Relaxed structures from a DFT study of Ti(CH2)(CH3) adsorbed on Si-terminated C54-TiSi2(111)

They can include metastable forms and reference structures, such as a clean host or a free molecule. Learned potentials proposed many of the starting structures, and made any amorphous part.

A slab (C2H5Si48Ti25), relaxed in rev-vdW-DF2 with the first 30 atoms held:
80
Lattice="11.8869 0 0 -3.2621 11.4608 0 0 0 22.5" pbc="T T F"
Si 0.07 2.651 6
Si 6.014 2.651 6
Si 2.945 6.471 6
Si 8.889 6.471 6
Si -0.123 10.292 6
Si 5.82 10.292 6
Si 3.042 1.896 6.934
Si 8.986 1.896 6.934
Si -0.026 5.716 6.934
Si 5.917 5.716 6.934
Si 2.849 9.536 6.934
Si 8.792 9.536 6.934
Ti 5.072 0.384 7.256
Ti 11.016 0.384 7.256
Ti 2.004 4.204 7.256
Ti 7.947 4.204 7.256
Ti -1.065 8.024 7.256
Ti 4.879 8.024 7.256
Ti -0.968 3.448 8.19
Ti 4.975 3.448 8.19
Ti 1.907 7.269 8.19
Ti 7.85 7.269 8.19
Ti -1.162 11.089 8.19
Ti 4.782 11.089 8.19
Si 1.062 1.936 8.512
Si 7.005 1.936 8.512
Si 3.937 5.757 8.512
Si 9.88 5.757 8.512
Si 0.868 9.577 8.512
Si 6.812 9.577 8.512
Si 9.97 1.209 9.438
Si 3.994 1.195 9.46
Si 0.925 5.018 9.456
Si 6.87 5.039 9.453
Si 3.804 8.84 9.451
Si -2.132 8.854 9.453
Si 2.916 3.442 9.724
Si 8.859 3.449 9.725
Si -0.139 7.268 9.734
Si 5.79 7.28 9.711
Si 2.722 11.071 9.726
Si 8.664 11.089 9.754
Si -0.07 2.665 10.537
Si 5.874 2.709 10.533
Si 8.786 6.506 10.535
Si -0.232 10.327 10.543
Si 2.803 6.507 10.556
Si 5.716 10.351 10.66
Ti 7.906 1.178 10.909
Ti 1.992 1.17 11.131
Ti -1.073 4.989 11.132
Ti 4.864 4.999 11.146
Ti 1.836 8.842 11.15
Ti 7.755 8.811 11.101
Ti 5.004 0.44 11.916
Ti 7.811 4.239 11.905
Ti 1.861 4.26 11.886
Ti 4.74 8.03 11.893
Ti -1.195 8.081 11.898
Ti 10.807 0.435 11.994
Si 6.712 6.53 12.203
Si -2.329 10.364 12.232
Si 3.799 2.719 12.251
Si 9.726 2.748 12.319
Si 0.759 6.573 12.261
Si 3.8 10.429 12.338
Si 0.229 2.604 12.88
Si 6.121 2.638 12.919
Si 3.082 6.43 12.929
Si 9.033 6.417 12.899
Si 0.009 10.283 12.903
Si 6.128 9.694 13.138
Ti 8.189 1.15 13.617
C 6.625 11.204 14.053
H 7.72 11.332 14.219
H 6.136 11.361 15.033
C 7.915 1.763 15.634
H 7.261 2.622 15.827
H 7.474 0.869 16.12
H 8.902 1.961 16.088

A slab (C2H5Si48Ti25), relaxed in rev-vdW-DF2 with the first 30 atoms held:
80
Lattice="11.8869 0 0 -3.2621 11.4608 0 0 0 22.5" pbc="T T F"
Si 0.07 2.651 6
Si 6.014 2.651 6
Si 2.945 6.471 6
Si 8.889 6.471 6
Si -0.123 10.292 6
Si 5.82 10.292 6
Si 3.042 1.896 6.934
Si 8.986 1.896 6.934
Si -0.026 5.716 6.934
Si 5.917 5.716 6.934
Si 2.849 9.536 6.934
Si 8.792 9.536 6.934
Ti 5.072 0.384 7.256
Ti 11.016 0.384 7.256
Ti 2.004 4.204 7.256
Ti 7.947 4.204 7.256
Ti -1.065 8.024 7.256
Ti 4.879 8.024 7.256
Ti -0.968 3.448 8.19
Ti 4.975 3.448 8.19
Ti 1.907 7.269 8.19
Ti 7.85 7.269 8.19
Ti -1.162 11.089 8.19
Ti 4.782 11.089 8.19
Si 1.062 1.936 8.512
Si 7.005 1.936 8.512
Si 3.937 5.757 8.512
Si 9.88 5.757 8.512
Si 0.868 9.577 8.512
Si 6.812 9.577 8.512
Si 3.994 1.194 9.46
Si 9.937 1.208 9.45
Si 0.941 5.03 9.458
Si 6.873 5.021 9.45
Si 3.803 8.829 9.452
Si -2.114 8.855 9.453
Si 2.935 3.446 9.738
Si 8.862 3.458 9.702
Si 5.796 7.254 9.722
Si 2.724 11.085 9.714
Si 8.668 11.094 9.735
Si -0.145 7.267 9.754
Si -0.028 2.686 10.543
Si 2.845 6.513 10.549
Si -0.26 10.3 10.537
Si 5.874 2.692 10.55
Si 5.648 10.371 10.555
Si 8.789 6.53 10.654
Ti 7.689 8.837 10.969
Ti 2.006 1.166 11.142
Ti 7.919 1.192 11.096
Ti -1.059 4.992 11.115
Ti 4.903 5.013 11.15
Ti 1.815 8.818 11.139
Ti 4.978 0.424 11.887
Ti 10.861 0.385 11.919
Ti 1.884 4.246 11.904
Ti 7.824 4.207 11.888
Ti 4.813 8.064 11.9
Ti -1.237 8.079 11.979
Si 9.792 2.693 12.182
Si 0.761 6.538 12.236
Si 3.847 2.731 12.259
Si 6.874 6.584 12.324
Si 3.744 10.37 12.263
Si -2.329 10.389 12.368
Si 0.221 2.569 12.905
Si 6.176 2.6 12.923
Si 3.099 6.438 12.91
Si 0.069 10.245 12.876
Si 9.204 5.892 13.134
Si 6.049 10.153 13.051
Ti 8.066 8.653 13.542
C 9.738 7.373 14.101
H -1.047 7.466 14.229
C 6.575 9.511 14.993
H 9.283 7.531 15.105
H 6.4 8.458 15.3
H 7.507 9.919 15.446
H 5.761 10.093 15.449

A slab (C2H5Si48Ti25), relaxed in rev-vdW-DF2 with the first 30 atoms held:
80
Lattice="11.8869 0 0 -3.2621 11.4608 0 0 0 22.5" pbc="T T F"
Si 0.07 2.651 6
Si 6.014 2.651 6
Si 2.945 6.471 6
Si 8.889 6.471 6
Si -0.123 10.292 6
Si 5.82 10.292 6
Si 3.042 1.896 6.934
Si 8.986 1.896 6.934
Si -0.026 5.716 6.934
Si 5.917 5.716 6.934
Si 2.849 9.536 6.934
Si 8.792 9.536 6.934
Ti 5.072 0.384 7.256
Ti 11.016 0.384 7.256
Ti 2.004 4.204 7.256
Ti 7.947 4.204 7.256
Ti -1.065 8.024 7.256
Ti 4.879 8.024 7.256
Ti -0.968 3.448 8.19
Ti 4.975 3.448 8.19
Ti 1.907 7.269 8.19
Ti 7.85 7.269 8.19
Ti -1.162 11.089 8.19
Ti 4.782 11.089 8.19
Si 1.062 1.936 8.512
Si 7.005 1.936 8.512
Si 3.937 5.757 8.512
Si 9.88 5.757 8.512
Si 0.868 9.577 8.512
Si 6.812 9.577 8.512
Si -2.107 8.849 9.44
Si 3.785 8.852 9.441
Si 3.993 1.203 9.455
Si 9.937 1.205 9.457
Si 0.932 5.033 9.451
Si 6.879 5.03 9.471
Si 2.927 3.45 9.73
Si 8.864 3.448 9.712
Si 5.756 7.255 9.708
Si 2.724 11.093 9.727
Si 8.666 11.094 9.72
Si -0.147 7.278 9.756
Si -0.037 2.677 10.54
Si 2.839 6.512 10.524
Si -0.26 10.317 10.538
Si 5.662 10.335 10.537
Si 5.881 2.694 10.553
Si 8.823 6.514 10.611
Ti 7.701 8.797 10.948
Ti 2.002 1.179 11.126
Ti -1.059 4.986 11.107
Ti 1.796 8.812 11.12
Ti 7.934 1.173 11.158
Ti 4.901 5.029 11.16
Ti 10.896 0.415 11.906
Ti 4.935 0.452 11.886
Ti 7.829 4.223 11.882
Ti 1.864 4.26 11.889
Ti 4.786 8.089 11.913
Ti -1.274 8.097 11.987
Si 9.783 2.7 12.213
Si 0.709 6.547 12.245
Si 3.825 2.761 12.263
Si -2.324 10.415 12.307
Si 3.606 10.361 12.268
Si 6.835 6.581 12.441
Si 0.218 2.599 12.906
Si 6.151 2.64 12.922
Si 3.032 6.461 12.873
Si 0.068 10.231 12.879
Si 5.929 10.305 12.93
Si 9.228 5.902 13.1
Ti 7.984 8.751 13.438
C 9.663 7.415 14.061
C 6.326 7.119 14.342
H -1.141 7.531 14.276
H 5.265 7.412 14.435
H 6.445 6.146 14.846
H 9.121 7.592 15.017
H 6.869 7.863 14.991

A slab (C2H5Si48Ti25), relaxed in rev-vdW-DF2 with the first 30 atoms held:
80
Lattice="11.8869 0 0 -3.2621 11.4608 0 0 0 22.5" pbc="T T F"
Si 0.07 2.651 6
Si 6.014 2.651 6
Si 2.945 6.471 6
Si 8.889 6.471 6
Si -0.123 10.292 6
Si 5.82 10.292 6
Si 3.042 1.896 6.934
Si 8.986 1.896 6.934
Si -0.026 5.716 6.934
Si 5.917 5.716 6.934
Si 2.849 9.536 6.934
Si 8.792 9.536 6.934
Ti 5.072 0.384 7.256
Ti 11.016 0.384 7.256
Ti 2.004 4.204 7.256
Ti 7.947 4.204 7.256
Ti -1.065 8.024 7.256
Ti 4.879 8.024 7.256
Ti -0.968 3.448 8.19
Ti 4.975 3.448 8.19
Ti 1.907 7.269 8.19
Ti 7.85 7.269 8.19
Ti -1.162 11.089 8.19
Ti 4.782 11.089 8.19
Si 1.062 1.936 8.512
Si 7.005 1.936 8.512
Si 3.937 5.757 8.512
Si 9.88 5.757 8.512
Si 0.868 9.577 8.512
Si 6.812 9.577 8.512
Si 3.987 1.224 9.447
Si 0.913 5.026 9.448
Si 9.933 1.206 9.465
Si 6.87 5.029 9.463
Si -2.142 8.848 9.462
Si 3.819 8.852 9.46
Si 2.921 3.466 9.734
Si 8.863 3.452 9.742
Si -0.149 7.275 9.728
Si 5.806 7.269 9.745
Si 2.713 11.1 9.74
Si 8.668 11.095 9.717
Si -0.052 2.7 10.546
Si 5.889 2.696 10.539
Si 8.766 6.517 10.543
Si 5.717 10.327 10.481
Si 2.817 6.513 10.55
Si -0.246 10.345 10.574
Ti 1.998 1.195 11.135
Ti -1.073 5.011 11.137
Ti 1.818 8.837 11.06
Ti 7.741 8.823 11.132
Ti 7.921 1.147 11.182
Ti 4.862 5.014 11.151
Ti 4.897 0.443 11.885
Ti 10.893 0.458 11.883
Ti 1.857 4.269 11.898
Ti 7.801 4.272 11.901
Ti -1.192 8.082 11.91
Ti 4.719 8.106 11.891
Si 0.797 6.597 12.208
Si -2.302 10.386 12.24
Si 9.745 2.748 12.264
Si 3.809 2.756 12.267
Si 6.674 6.574 12.271
Si 3.485 10.303 12.741
Si 5.91 10.295 12.801
Si 0.197 2.631 12.912
Si 6.146 2.597 12.895
Si 9.016 6.435 12.905
Si 3.116 6.402 12.964
Si 0.007 10.204 12.978
Ti 1.808 8.534 13.975
C 3.014 10.148 14.577
H 2.478 10.992 15.032
H 3.857 9.825 15.211
H 0.614 6.626 15.583
C 1.265 7.504 15.702
H 0.687 8.312 16.201
H 2.125 7.247 16.34

A slab (C2H5Si48Ti25), relaxed in rev-vdW-DF2 with the first 30 atoms held:
80
Lattice="11.8869 0 0 -3.2621 11.4608 0 0 0 22.5" pbc="T T F"
Si 0.07 2.651 6
Si 6.014 2.651 6
Si 2.945 6.471 6
Si 8.889 6.471 6
Si -0.123 10.292 6
Si 5.82 10.292 6
Si 3.042 1.896 6.934
Si 8.986 1.896 6.934
Si -0.026 5.716 6.934
Si 5.917 5.716 6.934
Si 2.849 9.536 6.934
Si 8.792 9.536 6.934
Ti 5.072 0.384 7.256
Ti 11.016 0.384 7.256
Ti 2.004 4.204 7.256
Ti 7.947 4.204 7.256
Ti -1.065 8.024 7.256
Ti 4.879 8.024 7.256
Ti -0.968 3.448 8.19
Ti 4.975 3.448 8.19
Ti 1.907 7.269 8.19
Ti 7.85 7.269 8.19
Ti -1.162 11.089 8.19
Ti 4.782 11.089 8.19
Si 1.062 1.936 8.512
Si 7.005 1.936 8.512
Si 3.937 5.757 8.512
Si 9.88 5.757 8.512
Si 0.868 9.577 8.512
Si 6.812 9.577 8.512
Si 9.97 1.209 9.438
Si 3.994 1.195 9.46
Si 0.925 5.018 9.456
Si 6.87 5.039 9.453
Si 3.804 8.84 9.451
Si -2.132 8.854 9.453
Si 2.916 3.442 9.724
Si 8.859 3.45 9.725
Si -0.139 7.269 9.734
Si 5.79 7.28 9.711
Si 2.722 11.071 9.726
Si 8.665 11.089 9.754
Si -0.07 2.665 10.537
Si 5.874 2.71 10.533
Si 8.786 6.507 10.535
Si -0.232 10.327 10.543
Si 2.803 6.508 10.556
Si 5.716 10.351 10.66
Ti 7.906 1.178 10.91
Ti 1.993 1.17 11.131
Ti -1.073 4.989 11.132
Ti 4.864 4.999 11.146
Ti 1.836 8.842 11.15
Ti 7.755 8.811 11.102
Ti 5.004 0.44 11.916
Ti 7.81 4.24 11.905
Ti 1.861 4.26 11.885
Ti 4.74 8.03 11.893
Ti -1.194 8.081 11.898
Ti 10.807 0.435 11.994
Si 6.713 6.531 12.203
Si -2.329 10.365 12.232
Si 3.799 2.719 12.25
Si 9.727 2.749 12.318
Si 0.759 6.573 12.261
Si 3.8 10.43 12.338
Si 0.23 2.604 12.88
Si 6.121 2.638 12.92
Si 3.083 6.43 12.929
Si 9.033 6.417 12.899
Si 0.009 10.283 12.903
Si 6.129 9.695 13.137
Ti 8.19 1.153 13.617
C 6.623 11.205 14.054
H 7.717 11.334 14.22
H 6.134 11.358 15.035
C 7.918 1.779 15.63
H 7.264 2.638 15.823
H 7.487 0.886 16.127
H 8.909 1.984 16.073
